Relaxed structures: R-3c LaAlO3(11-20) on R-3m RbTmO2(10-14)

2 cells of LaAlO3(11-20) on 3 of RbTmO2(10-14), with [2-201] along [20-2-1]; the film is strained by +0.1% and −4.4% in the plane and +1.0% along its normal. The learned potential PET-MAD placed the film on the substrate, for up to three pairs of terminations. DFT then relaxed up to 6 Å on each side of the interface, with the rest of the substrate held and the rest of the film rigid, and the same atoms of each slab alone.

The strained slab of R-3c LaAlO3(11-20) alone (28 Al, 28 La and 84 O atoms), relaxed in r2SCAN+rVV10:
140
Lattice="0 7.5617 0 -10.2098 0 0 0 0 32" pbc="T T F"
O -5.592 3.566 6.827
O -0.487 3.566 6.827
O -8.782 7.397 6.827
O -3.677 7.397 6.827
La -9.739 5.482 7.746
La -4.634 5.482 7.746
La -9.739 1.702 7.809
La -4.635 1.702 7.809
O -7.186 5.482 7.755
O -2.081 5.482 7.755
O -7.187 1.701 7.901
O -2.082 1.701 7.901
Al -6.997 3.611 7.964
Al -1.892 3.611 7.964
Al -7.377 7.353 7.964
Al -2.272 7.353 7.964
O -8.565 3.647 9.002
O -3.46 3.647 9.002
O -5.808 7.318 9.003
O -0.704 7.318 9.003
O -6.046 3.657 9.457
O -0.941 3.657 9.457
O -8.328 7.306 9.457
O -3.223 7.306 9.457
O -9.738 1.701 10.458
O -4.633 1.701 10.458
La -7.186 1.701 10.595
La -2.082 1.701 10.595
Al -9.748 3.584 10.585
Al -4.643 3.584 10.585
La -7.187 5.482 10.614
La -2.082 5.482 10.614
Al -9.73 7.38 10.586
Al -4.625 7.38 10.586
O -9.74 5.482 10.697
O -4.635 5.482 10.697
O -8.404 3.513 11.874
O -3.3 3.513 11.874
O -5.968 7.452 11.874
O -0.863 7.452 11.874
O -5.845 3.49 12.017
O -0.74 3.49 12.017
O -8.528 7.472 12.018
O -3.423 7.472 12.018
O -7.185 5.482 13.153
O -2.08 5.482 13.153
La -9.739 1.701 13.305
La -4.635 1.701 13.305
Al -7.185 3.591 13.299
Al -2.08 3.591 13.299
La -9.739 5.482 13.294
La -4.634 5.482 13.294
Al -7.185 7.372 13.3
Al -2.08 7.372 13.3
O -7.187 1.7 13.446
O -2.082 1.7 13.446
O -5.854 3.688 14.591
O -0.75 3.688 14.591
O -8.514 7.273 14.594
O -3.409 7.273 14.594
O -8.406 3.69 14.709
O -3.301 3.69 14.709
O -5.963 7.273 14.707
O -0.858 7.273 14.707
O -9.738 1.701 15.854
O -4.633 1.701 15.854
La -7.186 1.701 15.995
La -2.082 1.701 15.995
Al -9.738 3.591 16.001
Al -4.633 3.591 16.001
La -7.187 5.482 16.006
La -2.082 5.482 16.006
Al -9.738 7.372 16
Al -4.633 7.372 16
O -9.74 5.481 16.147
O -4.635 5.481 16.147
O -5.962 3.492 17.295
O -0.857 3.492 17.295
O -8.407 7.469 17.292
O -3.302 7.469 17.292
O -8.515 3.492 17.408
O -3.41 3.492 17.408
O -5.854 7.471 17.41
O -0.749 7.471 17.41
O -7.185 5.482 18.555
O -2.08 5.482 18.555
La -9.739 1.701 18.707
La -4.635 1.701 18.707
Al -7.185 3.591 18.701
Al -2.08 3.591 18.701
La -9.739 5.482 18.696
La -4.634 5.482 18.696
Al -7.185 7.372 18.701
Al -2.08 7.372 18.701
O -7.187 1.7 18.848
O -2.082 1.7 18.848
O -8.528 3.688 19.977
O -3.423 3.688 19.977
O -5.844 7.273 19.977
O -0.739 7.273 19.977
O -5.964 3.668 20.11
O -0.859 3.668 20.11
O -8.407 7.294 20.112
O -3.302 7.294 20.112
O -9.739 1.7 21.289
O -4.634 1.7 21.289
La -7.187 1.702 21.371
La -2.082 1.702 21.371
Al -9.734 3.596 21.407
Al -4.629 3.596 21.407
La -7.187 5.483 21.389
La -2.082 5.483 21.389
Al -9.744 7.366 21.408
Al -4.639 7.366 21.408
O -9.736 5.482 21.52
O -4.631 5.482 21.52
O -8.33 3.523 22.533
O -3.225 3.523 22.533
O -6.045 7.436 22.532
O -0.94 7.436 22.532
O -5.808 3.535 22.975
O -0.703 3.535 22.975
O -8.569 7.429 22.981
O -3.464 7.429 22.981
Al -7.371 3.573 24.023
Al -2.267 3.573 24.023
Al -7.002 7.392 24.023
Al -1.897 7.392 24.023
O -7.187 5.48 24.086
O -2.082 5.48 24.086
La -9.74 1.705 24.238
O -7.184 1.703 24.243
La -4.635 1.705 24.238
O -2.079 1.703 24.243
La -9.74 5.482 24.172
La -4.635 5.482 24.172
O -8.779 3.619 25.167
O -3.674 3.619 25.167
O -5.599 7.346 25.169
O -0.494 7.346 25.169
